Relaxed structures from a DFT study of these cases:
- tricarbonyl(trimethylenemethane)ruthenium adsorbed on a full inhibitor layer of 3-hexyne (bound by hexyne + H* → C6H11*; 2.7 per nm²) on amorphous TiO2 with 4.1 OH per nm²
- the reaction O-H* + Ru(tmm)(CO)3 → O-Ru(CO)3(tmm·H)* (Ru(tmm)(CO)3 = tricarbonyl(trimethylenemethane)ruthenium) at a full inhibitor layer of 3-hexyne (bound by hexyne + H* → C6H11*; 2.7 per nm²) on amorphous TiO2 with 4.1 OH per nm²
- the reaction Ru(tmm)(CO)3 → Ru(tmm)(CO)2* + CO (Ru(tmm)(CO)3 = tricarbonyl(trimethylenemethane)ruthenium) at a full inhibitor layer of 3-hexyne (bound by hexyne + H* → C6H11*; 2.7 per nm²) on amorphous TiO2 with 4.1 OH per nm²
- tricarbonyl(trimethylenemethane)ruthenium adsorbed on a full inhibitor layer of 3-hexyne (bound by hexyne + H* → C6H11*; 2.7 per nm²), less one molecule per cell, on amorphous TiO2 with 4.1 OH per nm²
- the reaction O-H* + Ru(tmm)(CO)3 → O-Ru(CO)3(tmm·H)* (Ru(tmm)(CO)3 = tricarbonyl(trimethylenemethane)ruthenium) at a full inhibitor layer of 3-hexyne (bound by hexyne + H* → C6H11*; 2.7 per nm²), less one molecule per cell, on amorphous TiO2 with 4.1 OH per nm²
- the reaction Ru(tmm)(CO)3 → Ru(tmm)(CO)2* + CO (Ru(tmm)(CO)3 = tricarbonyl(trimethylenemethane)ruthenium) at a full inhibitor layer of 3-hexyne (bound by hexyne + H* → C6H11*; 2.7 per nm²), less one molecule per cell, on amorphous TiO2 with 4.1 OH per nm²

They can include metastable forms and reference structures, such as a clean host or a free molecule. Learned potentials proposed many of the starting structures, and made any amorphous part.

A slab (C31H52O78RuTi36), relaxed in r2SCAN+rVV10 with the first 47 atoms held:
198
Lattice="13 0 0 -6.5 11.2583 0 0 0 32.5" pbc="T T F"
O 7.145 3.862 6
O -3.152 5.491 6.403
O 4.19 3.112 6.476
O 3.922 0.177 6.751
Ti 8.773 4.061 6.781
O -2.293 8.465 6.923
O 9.6 2.466 7.042
Ti 5.65 3.967 7.07
Ti -2.344 6.75 7.476
Ti 3.905 1.723 7.724
O 5.365 5.664 7.66
Ti -2.189 10.043 7.885
O -0.652 6.258 7.987
Ti 9.406 1.253 8.396
O 8.118 4.448 8.43
O 4.618 8.38 8.356
O 4.009 11.092 8.418
O 5.609 2.754 8.466
O 7.615 0.843 8.588
O 2.293 1.978 8.579
O -0.467 9.516 8.633
O -3.709 9.711 8.83
Ti 5.281 6.845 9.042
O 4.681 0.531 9.054
O -3.212 6.684 9.059
O 7.301 7.459 9.077
O 1.489 4.777 9.332
O 6.505 10.214 9.358
Ti 4.756 9.804 9.48
Ti 6.247 1.338 9.596
Ti 8.244 5.801 9.605
Ti 0.101 5.889 9.558
Ti -5.105 9.102 9.731
O 9.809 2.031 9.945
O 3.756 6.204 9.909
Ti 1.299 1.832 10.098
Ti 0.307 9.35 10.187
O 2.165 9.78 10.227
O -0.526 1.768 10.281
O 6.402 5.481 10.282
O 0.693 7.411 10.531
Ti 2.87 4.807 10.566
O -1.097 5.112 10.661
O 4.293 3.589 10.766
O 5.373 8.192 10.752
O -0.17 11.157 10.923
O 1.778 0.325 10.963
O 6.79 2.574 11.068
Ti 10.988 1.422 11.199
O 8.895 5.04 11.157
O 1.805 3.081 11.341
O -1.382 8.989 11.272
O 4.389 10.723 11.279
Ti 5.808 4.256 11.442
O -4.378 8.763 11.427
Ti -2.458 4.953 11.833
Ti 2.66 10.151 11.965
O 10.694 3.055 12.138
O 1.958 5.515 12.103
O 8.769 0.74 12.165
Ti 1.523 7.299 12.289
O 3.128 8.134 12.348
Ti -2.831 8.576 12.333
O 4.687 5.594 12.365
Ti 5.077 7.51 12.368
O 0.935 9.366 12.445
O -2.439 6.765 12.525
Ti -0.752 10.436 12.608
Ti 2.136 0.066 12.726
Ti 7.465 1.886 12.697
O -2.698 10.616 12.738
O 6.806 6.983 12.989
O 11.892 1.187 13.105
Ti 1.845 3.386 13.211
O 6.323 3.869 13.31
O 6.254 0.765 13.446
O 5.444 8.941 13.532
O 2.127 1.631 13.58
O -5.597 10.323 13.613
O -2.242 4.743 13.778
Ti -1.49 2.994 13.879
O 0.524 6.914 13.866
O -1.175 9.138 13.937
O 0.231 3.669 13.952
H 0.272 5.984 13.984
Ti 7.307 8.34 14.043
O 3.458 10.464 14.008
Ti 5.411 10.802 13.956
O -3.78 8.175 14.062
O 8.383 2.627 14.159
O 3.223 3.994 14.23
Ti 4.738 4.95 14.185
Ti -2.932 6.433 14.429
O 4.274 6.669 14.663
H 7.152 0.423 14.839
Ti 7.462 4.178 15.049
O 8.54 5.608 15.035
Ti -0.396 8.267 15.287
O 10.733 2.451 15.4
O 7.87 0.362 15.501
O -1.6 6.812 15.515
O 1.361 8.863 15.513
H -3.237 10.217 15.472
O 5.854 4.747 15.646
Ti 2.687 10.034 15.628
O 5.797 11.151 15.639
O 6.744 7.995 15.72
H 1.385 1.334 15.802
Ti 9.032 1.896 15.877
H 5.236 0.357 16.106
H 3.755 1.312 16.06
Ti 5.007 7.518 16.111
H 0.014 2.308 16.247
O 3.963 8.958 16.367
O 8.044 3.214 16.549
C -3.058 10.474 16.525
C 4.266 0.5 16.583
C 0.69 1.533 16.625
O -1.1 9.111 16.746
C -0.127 0.291 16.811
O 9.76 0.294 16.88
H -4.036 10.617 16.987
H 0.42 4.892 17.119
C -2.384 9.291 17.157
H 2.321 6.908 17.411
H 2.062 2.928 17.495
H 4.444 0.812 17.614
H 8.12 6.506 17.63
H 6.915 0.237 17.723
O 4.839 6.623 17.673
H 5.46 9.969 17.734
C 1.453 2.081 17.822
H -0.152 6.433 17.763
H 10.943 2.256 17.881
H -4.979 9.019 17.918
C 6.113 10.819 17.904
C 0.211 5.44 18.043
C -2.931 8.405 18.002
C 9.606 0.684 18.18
C 2.589 6.198 18.194
H 2.122 1.344 18.262
H 4.712 3.311 18.251
H 6.135 4.345 18.259
H -2.299 7.566 18.289
C 3.896 5.991 18.417
C -4.327 8.4 18.536
C 10.242 1.801 18.58
H 0.78 2.442 18.601
H -0.607 4.933 18.561
C 8.11 6.983 18.613
H 2.273 10.07 18.669
C 7.198 0.304 18.771
C 5.325 3.962 18.879
C 1.452 5.547 18.923
H 7.079 6.983 18.969
C 2.148 11.115 18.979
H 7.068 1.34 19.094
H 10.114 4.485 19.062
H 8.495 3.843 19.282
H 1.742 4.555 19.276
H 8.703 6.367 19.291
H 0.016 10.93 19.338
C 6.515 11.046 19.332
H -0.552 8.474 19.418
C 4.491 5.102 19.464
H -4.35 8.84 19.545
H -5.401 10.973 19.452
H -0.253 0.798 19.65
H 5.756 3.357 19.68
C 9.49 3.884 19.727
H 1.191 6.121 19.82
C 10.07 2.478 19.897
H 6.096 9.013 19.96
H 2.411 11.165 20.037
H 3.696 4.708 20.099
H 5.129 5.724 20.103
O 3.597 0.013 20.189
C 5.835 10.034 20.248
H 4.748 10.125 20.184
H 11.047 2.554 20.392
C -0.044 8.443 20.374
H 1.024 8.631 20.356
H 9.429 1.891 20.558
H -2.557 7.548 20.561
H 9.423 4.398 20.688
C -2.246 10.626 20.869
H 6.127 10.18 21.289
C -0.57 7.631 21.428
C -1.995 7.549 21.485
Ru -1.124 9.558 21.991
H -2.454 7.05 22.33
C 0.211 10.896 22.252
O 7.545 0.414 22.372
C 0.078 7.795 22.692
H 1.146 7.975 22.711
H -0.337 7.3 23.561
C -2.093 9.85 23.616
O -2.663 9.986 24.599

A slab (C31H52O78RuTi36), relaxed in r2SCAN+rVV10 with the first 47 atoms held:
198
Lattice="13 0 0 -6.5 11.2583 0 0 0 32.5" pbc="T T F"
O 7.145 3.862 6
O -3.152 5.491 6.403
O 4.19 3.112 6.476
O 3.922 0.177 6.751
Ti 8.773 4.061 6.781
O -2.293 8.465 6.923
O 9.6 2.466 7.042
Ti 5.65 3.967 7.07
Ti -2.344 6.75 7.476
Ti 3.905 1.723 7.724
O 5.365 5.664 7.66
Ti -2.189 10.043 7.885
O -0.652 6.258 7.987
Ti 9.406 1.253 8.396
O 8.118 4.448 8.43
O 4.618 8.38 8.356
O 4.009 11.092 8.418
O 5.609 2.754 8.466
O 7.615 0.843 8.588
O 2.293 1.978 8.579
O -0.467 9.516 8.633
O -3.709 9.711 8.83
Ti 5.281 6.845 9.042
O 4.681 0.531 9.054
O -3.212 6.684 9.059
O 7.301 7.459 9.077
O 1.489 4.777 9.332
O 6.505 10.214 9.358
Ti 4.756 9.804 9.48
Ti 6.247 1.338 9.596
Ti 8.244 5.801 9.605
Ti 0.101 5.889 9.558
Ti -5.105 9.102 9.731
O 9.809 2.031 9.945
O 3.756 6.204 9.909
Ti 1.299 1.832 10.098
Ti 0.307 9.35 10.187
O 2.165 9.78 10.227
O -0.526 1.768 10.281
O 6.402 5.481 10.282
O 0.693 7.411 10.531
Ti 2.87 4.807 10.566
O -1.097 5.112 10.661
O 4.293 3.589 10.766
O 5.373 8.192 10.752
O -0.17 11.157 10.923
O 1.778 0.325 10.963
O 6.789 2.574 11.068
Ti 10.988 1.421 11.2
O 8.896 5.039 11.157
O 1.805 3.081 11.342
O -1.385 8.99 11.265
O 4.388 10.723 11.277
Ti 5.808 4.256 11.442
O -4.379 8.768 11.429
Ti -2.457 4.951 11.834
Ti 2.66 10.15 11.965
O 10.694 3.054 12.14
O 1.959 5.515 12.102
O 8.769 0.74 12.167
Ti 1.524 7.299 12.287
O 3.128 8.136 12.348
Ti -2.827 8.575 12.332
O 4.688 5.595 12.366
Ti 5.078 7.513 12.369
O 0.935 9.366 12.442
O -2.44 6.764 12.526
Ti -0.754 10.437 12.605
Ti 2.133 0.064 12.726
Ti 7.465 1.885 12.696
O -2.698 10.619 12.735
O 6.807 6.986 12.986
O 11.889 1.184 13.11
Ti 1.842 3.383 13.212
O 6.323 3.87 13.308
O 6.254 0.764 13.446
O 5.442 8.943 13.534
O 2.122 1.628 13.58
O -5.6 10.325 13.621
O -2.244 4.741 13.781
Ti -1.495 2.992 13.884
O 0.525 6.909 13.862
O -1.18 9.125 13.917
O 0.228 3.665 13.954
H 0.274 5.978 13.98
Ti 7.309 8.343 14.04
O 3.458 10.467 14.016
Ti 5.409 10.804 13.968
O -3.78 8.176 14.061
O 8.379 2.624 14.162
O 3.224 3.986 14.23
Ti 4.735 4.95 14.184
Ti -2.932 6.435 14.43
O 4.272 6.668 14.664
H 7.152 0.423 14.833
Ti 7.461 4.179 15.047
O 8.539 5.608 15.033
Ti -0.395 8.267 15.274
O 10.724 2.442 15.403
H -3.2 10.276 15.413
O 7.864 0.361 15.501
O -1.598 6.814 15.515
O 1.364 8.86 15.51
O 5.853 4.746 15.643
Ti 2.686 10.034 15.635
O 6.746 7.996 15.716
O 5.79 11.16 15.654
H 1.363 1.359 15.796
Ti 9.02 1.893 15.883
H 3.782 1.365 16.046
H 5.261 0.407 16.107
Ti 5.011 7.521 16.108
H -0.005 2.324 16.267
O 3.966 8.961 16.373
O 8.039 3.216 16.55
C -3.044 10.519 16.472
C 4.281 0.544 16.566
C 0.68 1.551 16.63
O -1.1 9.139 16.71
C -0.131 0.304 16.822
O 9.73 0.287 16.909
H -4.032 10.658 16.915
H 0.447 4.925 17.122
C -2.388 9.33 17.109
H 2.342 6.949 17.421
H 2.054 2.954 17.482
H 4.441 0.838 17.605
H 8.15 6.495 17.634
H -0.151 6.463 17.748
O 4.851 6.624 17.669
H 0.488 11.006 17.715
C 1.461 2.1 17.816
H -5.005 9.01 17.799
H 5.468 9.982 17.762
H 10.868 2.277 17.87
C 6.12 10.835 17.92
C 0.222 5.477 18.039
C -2.943 8.449 17.95
C 9.592 0.669 18.214
H 2.147 1.367 18.236
H 4.719 3.33 18.198
H 6.146 4.356 18.243
C 2.6 6.23 18.199
H -2.31 7.624 18.267
C 3.904 6 18.415
C -4.348 8.437 18.457
C 10.198 1.811 18.592
H 0.801 2.448 18.611
H -0.596 4.962 18.55
C 8.128 7.012 18.596
C 5.329 3.963 18.847
H 2.519 10.003 18.834
C 0.728 11.225 18.754
C 1.454 5.602 18.93
H 6.918 0.995 18.961
H 10.139 4.506 19.045
H 7.1 6.995 18.961
C 2.22 11.039 19.044
H 8.506 3.906 19.271
H 1.737 4.616 19.308
H 8.744 6.447 19.298
C 6.552 11.066 19.339
H -4.396 8.925 19.44
H 0.123 10.556 19.368
H -5.358 11.021 19.427
C 4.496 5.094 19.45
H 5.75 3.337 19.637
H -0.232 0.811 19.668
C 9.501 3.926 19.717
H 1.187 6.199 19.813
C 10.048 2.509 19.901
H -0.605 8.224 19.882
H 6.183 9.021 19.967
H 3.7 4.692 20.079
H 5.134 5.705 20.1
H 2.429 11.216 20.101
O 3.772 0.029 20.16
C 5.928 10.037 20.277
H 4.839 10.119 20.273
H 11.028 2.566 20.393
H -1.474 6.741 20.529
H 9.395 1.946 20.571
H 9.443 4.453 20.672
C -1.003 7.694 20.74
C -2.538 10.427 20.89
H 6.275 10.173 21.303
H 0.474 9.8 21.453
O 8.148 7.512 21.907
C -0.421 7.909 22.027
C -3.871 8.098 21.964
Ru -2.191 9.002 22.123
C 0.034 9.243 22.271
H -1.592 6.342 22.963
C -1.12 7.304 23.118
H 0.381 9.501 23.263
C -2.65 9.985 23.695
H -0.797 7.52 24.129
O -2.9 10.57 24.646

A slab (C31H52O78RuTi36), relaxed in r2SCAN+rVV10 with the first 47 atoms held:
198
Lattice="13 0 0 -6.5 11.2583 0 0 0 32.5" pbc="T T F"
O 7.145 3.862 6
O -3.152 5.491 6.403
O 4.19 3.112 6.476
O 3.922 0.177 6.751
Ti 8.773 4.061 6.781
O -2.293 8.465 6.923
O 9.6 2.466 7.042
Ti 5.65 3.967 7.07
Ti -2.344 6.75 7.476
Ti 3.905 1.723 7.724
O 5.365 5.664 7.66
Ti -2.189 10.043 7.885
O -0.652 6.258 7.987
Ti 9.406 1.253 8.396
O 8.118 4.448 8.43
O 4.618 8.38 8.356
O 4.009 11.092 8.418
O 5.609 2.754 8.466
O 7.615 0.843 8.588
O 2.293 1.978 8.579
O -0.467 9.516 8.633
O -3.709 9.711 8.83
Ti 5.281 6.845 9.042
O 4.681 0.531 9.054
O -3.212 6.684 9.059
O 7.301 7.459 9.077
O 1.489 4.777 9.332
O 6.505 10.214 9.358
Ti 4.756 9.804 9.48
Ti 6.247 1.338 9.596
Ti 8.244 5.801 9.605
Ti 0.101 5.889 9.558
Ti -5.105 9.102 9.731
O 9.809 2.031 9.945
O 3.756 6.204 9.909
Ti 1.299 1.832 10.098
Ti 0.307 9.35 10.187
O 2.165 9.78 10.227
O -0.526 1.768 10.281
O 6.402 5.481 10.282
O 0.693 7.411 10.531
Ti 2.87 4.807 10.566
O -1.097 5.112 10.661
O 4.293 3.589 10.766
O 5.373 8.192 10.752
O -0.17 11.157 10.923
O 1.778 0.325 10.963
O 6.789 2.577 11.071
Ti 10.988 1.42 11.198
O 8.9 5.044 11.159
O 1.803 3.081 11.345
O -1.382 8.987 11.269
O 4.385 10.726 11.267
Ti 5.805 4.258 11.442
O -4.382 8.761 11.43
Ti -2.453 4.95 11.836
Ti 2.665 10.149 11.961
O 10.69 3.051 12.146
O 1.955 5.517 12.101
O 8.769 0.739 12.167
O 4.679 5.607 12.347
Ti 1.526 7.301 12.287
O 3.129 8.145 12.343
Ti -2.831 8.57 12.331
Ti 5.078 7.526 12.377
O 0.936 9.366 12.443
O -2.428 6.762 12.528
Ti -0.751 10.43 12.607
Ti 2.14 0.064 12.729
Ti 7.464 1.879 12.695
O -2.698 10.606 12.738
O 6.8 6.98 13.002
O 11.899 1.181 13.097
Ti 1.847 3.381 13.216
O 6.293 3.882 13.316
O 6.247 0.762 13.443
O 5.463 8.965 13.526
O 2.153 1.629 13.582
O -5.58 10.33 13.645
O -2.21 4.745 13.781
Ti -1.496 2.983 13.885
O 0.532 6.914 13.865
O -1.168 9.128 13.934
O 0.236 3.627 13.972
H 0.281 5.984 13.986
O 3.477 10.483 14.009
Ti 5.433 10.822 13.985
O -3.774 8.165 14.062
Ti 7.311 8.337 14.053
O 8.359 2.641 14.151
O 3.219 4.008 14.234
Ti 4.725 4.98 14.164
Ti -2.906 6.433 14.437
O 4.249 6.711 14.611
H 7.136 0.425 14.826
Ti 7.446 4.207 15.037
O 8.572 5.599 15.034
Ti -0.379 8.269 15.287
H -3.063 10.161 15.314
O 10.69 2.439 15.39
O 7.857 0.363 15.486
O -1.578 6.812 15.534
O 1.383 8.862 15.509
O 12.324 0.015 15.648
O 5.859 4.859 15.622
Ti 2.7 10.044 15.618
O 6.741 7.981 15.723
H 1.27 1.556 15.792
H 3.76 1.297 15.857
Ti 8.989 1.901 15.884
H 5.265 0.411 16.111
Ti 4.994 7.5 16.089
O 4.008 8.984 16.331
C -3.017 10.461 16.366
C 4.24 0.527 16.466
O 7.975 3.222 16.531
H -0.459 3.205 16.722
O -1.072 9.128 16.738
H -4.046 10.57 16.71
C -0.124 0.355 16.843
C 0.88 1.476 16.809
O 9.731 0.286 16.887
C -2.36 9.346 17.121
H 1.202 3.575 17.185
C 0.396 2.846 17.293
H 2.28 7.305 17.326
H 1.724 1.18 17.44
H 4.292 0.883 17.498
O 4.695 6.601 17.635
H 8.148 6.656 17.726
H 0.391 11.028 17.692
H 5.285 10.146 17.821
H 10.709 2.337 17.887
H 5.478 4.102 17.947
H -4.95 9.184 17.877
C 6.012 10.942 17.943
H 3.887 3.346 17.962
H 0.392 5.806 18.052
C 2.391 6.535 18.087
C -2.907 8.566 18.065
C 9.503 0.665 18.179
H 0.111 2.819 18.347
C 3.639 6.099 18.329
H -2.265 7.794 18.484
C -4.321 8.595 18.548
C 10.02 1.845 18.571
C 4.646 3.819 18.591
C 8.101 7.187 18.68
H 2.435 9.971 18.731
C 0.649 11.204 18.735
C 1.134 6.137 18.791
H 0.309 8.142 18.924
H 6.853 0.966 18.991
H 7.056 7.213 18.995
C 2.146 10.999 18.985
H 8.373 4.009 19.124
H 10.05 4.535 19.091
H 5.005 3.08 19.31
C 4.069 5.046 19.303
H 0.062 10.514 19.34
C 6.477 11.247 19.332
H 8.662 6.611 19.418
H -5.427 11.222 19.388
H 1.303 5.284 19.451
H -4.377 9.082 19.531
H -0.307 1.011 19.606
C 0.536 7.303 19.586
C 9.315 3.972 19.672
H -2.738 10.783 19.687
H 3.256 1.293 19.77
C 9.774 2.527 19.874
H 3.228 4.764 19.939
H 4.837 5.481 19.953
H 2.371 11.132 20.045
H -0.393 7.007 20.08
H 6.182 9.249 20.125
C 3.729 0.447 20.256
H 1.237 7.65 20.349
H 4.788 10.314 20.307
C 5.88 10.275 20.343
H 9.033 1.981 20.462
H 10.703 2.526 20.46
H 9.184 4.475 20.631
C 4.755 0.704 21.218
H -1.237 9.862 21.414
H 6.189 10.511 21.361
H 4.11 2.749 21.56
C -1.288 10.811 21.934
C 4.562 1.876 22.015
O 0.596 1.906 22.16
O -4.593 8.662 22.215
C 1.524 1.246 22.281
C -4.169 9.723 22.286
Ru 3.121 0.204 22.404
H 5.239 2.066 22.839
H -0.59 10.947 22.752
C 3.275 0.218 24.311
O 3.409 0.252 25.446

A slab (C31H52O78RuTi36), relaxed in r2SCAN+rVV10 with the first 47 atoms held:
198
Lattice="13 0 0 -6.5 11.2583 0 0 0 32.5" pbc="T T F"
O 7.145 3.862 6
O -3.152 5.491 6.403
O 4.19 3.112 6.476
O 3.922 0.177 6.751
Ti 8.773 4.061 6.781
O -2.293 8.465 6.923
O 9.6 2.466 7.042
Ti 5.65 3.967 7.07
Ti -2.344 6.75 7.476
Ti 3.905 1.723 7.724
O 5.365 5.664 7.66
Ti -2.189 10.043 7.885
O -0.652 6.258 7.987
Ti 9.406 1.253 8.396
O 8.118 4.448 8.43
O 4.618 8.38 8.356
O 4.009 11.092 8.418
O 5.609 2.754 8.466
O 7.615 0.843 8.588
O 2.293 1.978 8.579
O -0.467 9.516 8.633
O -3.709 9.711 8.83
Ti 5.281 6.845 9.042
O 4.681 0.531 9.054
O -3.212 6.684 9.059
O 7.301 7.459 9.077
O 1.489 4.777 9.332
O 6.505 10.214 9.358
Ti 4.756 9.804 9.48
Ti 6.247 1.338 9.596
Ti 8.244 5.801 9.605
Ti 0.101 5.889 9.558
Ti -5.105 9.102 9.731
O 9.809 2.031 9.945
O 3.756 6.204 9.909
Ti 1.299 1.832 10.098
Ti 0.307 9.35 10.187
O 2.165 9.78 10.227
O -0.526 1.768 10.281
O 6.402 5.481 10.282
O 0.693 7.411 10.531
Ti 2.87 4.807 10.566
O -1.097 5.112 10.661
O 4.293 3.589 10.766
O 5.373 8.192 10.752
O -0.17 11.157 10.923
O 1.778 0.325 10.963
O 6.799 2.564 11.102
Ti 10.989 1.439 11.21
O 8.911 5.057 11.154
O 1.781 3.093 11.336
O -1.324 8.972 11.326
O 4.367 10.754 11.261
Ti 5.834 4.222 11.413
O -4.49 8.745 11.456
Ti -2.434 4.897 11.827
Ti 2.652 10.178 11.972
O 1.954 5.511 12.129
O 10.58 3.016 12.219
Ti -2.874 8.568 12.218
O 8.734 0.73 12.279
O 4.678 5.588 12.308
Ti 1.547 7.324 12.295
O 3.148 8.143 12.339
O -2.376 6.777 12.425
Ti 5.092 7.518 12.362
O 0.954 9.344 12.448
Ti 2.223 0.113 12.718
Ti -0.713 10.41 12.672
O -2.671 10.514 12.726
Ti 7.414 1.892 12.801
O 6.845 6.976 12.895
O 11.966 1.182 13.084
Ti 1.896 3.444 13.224
O 6.336 3.911 13.319
O 6.144 0.824 13.371
O 5.598 9.004 13.38
O 2.381 1.691 13.508
O -1.991 4.806 13.732
O -5.5 10.415 13.666
Ti -1.477 2.946 13.944
Ti 7.427 8.364 13.853
Ti 5.477 10.814 13.924
O 0.654 7.061 13.965
O -3.631 8.237 13.969
O 3.565 10.392 14.018
O 0.347 3.518 14.059
Ti 4.779 5.024 14.087
H 0.324 6.158 14.098
O 3.265 4.096 14.287
Ti -2.731 6.481 14.3
O -0.944 9.446 14.272
O 8.077 2.483 14.488
O 4.395 6.759 14.534
O 8.644 5.682 14.614
Ti 7.571 4.349 15.021
H 3.942 1.33 15.263
O 10.649 2.452 15.33
H 1.211 1.237 15.361
H 5.512 2.093 15.367
O -1.446 6.871 15.446
Ti -0.255 8.352 15.479
O 5.994 5.166 15.599
O 6.957 7.971 15.556
O 1.517 8.99 15.658
Ti 3.107 9.753 15.694
O 5.774 11.05 15.674
H 5.34 0.387 15.815
C 4.866 1.364 15.85
Ti 5.43 7.164 16.068
Ti 8.721 2.068 16.273
C 1.172 1.057 16.433
O 4.276 8.615 16.365
O 8.398 3.842 16.568
H -3.565 8.115 16.571
O 9.651 0.149 16.719
H 2.159 0.686 16.719
C -6.334 11.23 16.687
H 1.628 3.131 16.832
H 4.718 3.874 16.826
H -0.095 2.76 16.899
C 0.898 2.38 17.147
O -0.887 8.844 17.148
O 7.326 1.538 17.161
C 4.501 1.773 17.23
H 3.084 5.984 17.231
H 8.778 6.597 17.207
H 10.744 2.33 17.41
H 0.651 5.471 17.516
C -3.716 7.526 17.477
C 4.454 3.136 17.569
H -1.855 6.469 17.626
H 5.835 9.7 17.825
C 6.603 10.465 17.786
O 5.452 6.7 17.862
C 9.917 0.498 18.001
H -1.895 11.031 17.994
H -4.395 8.094 18.113
H 2.467 8.898 18.122
C 10.332 1.763 18.245
H 0.963 2.27 18.232
H 0.773 7.118 18.161
C -2.393 7.239 18.18
C 4.413 0.806 18.253
H 3.783 3.489 18.34
C 3.249 6.033 18.31
C -1.501 8.439 18.291
H 1.241 10.161 18.288
C 0.769 6.06 18.431
H -4.564 11.121 18.65
C 4.474 6.383 18.734
Ru 6.148 2.18 18.773
C 2.109 9.703 18.766
H -2.471 4.403 18.866
C 7.275 3.744 19.015
C -5.472 10.597 18.953
H 3.745 0.956 19.094
H -0.104 5.884 19.058
C 3.203 10.722 19.054
H -0.885 3.694 19.161
C 2.06 5.695 19.152
H -2.578 6.838 19.178
H 4.165 10.207 19.162
O 7.86 4.673 19.316
H -5.15 9.599 19.269
H 2.037 4.621 19.396
C -1.284 9.114 19.431
H -0.586 9.939 19.391
C -1.906 3.757 19.542
C 10.465 2.373 19.613
H 1.774 9.228 19.69
H 0.135 1.071 19.916
H 5.961 8.337 19.903
C 6.996 1.029 20.042
H 3.04 11.229 20.004
H 9.482 2.438 20.096
H 2.104 6.218 20.112
C 0.417 0.047 20.166
C 5.093 2.783 20.185
C 4.909 6.467 20.167
H 11.066 1.729 20.261
H 5.803 5.847 20.283
H -1.875 4.235 20.523
H 6.021 10.788 20.517
C 5.243 7.894 20.595
H 4.344 8.515 20.601
H -2.762 8.184 20.68
H 4.141 6.042 20.814
C -1.88 8.822 20.77
H 1.128 0.079 20.995
O 7.322 0.419 20.954
O 4.446 3.152 21.054
H -2.231 9.761 21.216
H -0.54 7.211 21.332
H 5.676 7.916 21.596
C -0.869 8.176 21.724
H 0.015 8.808 21.833
H -1.297 8.019 22.716
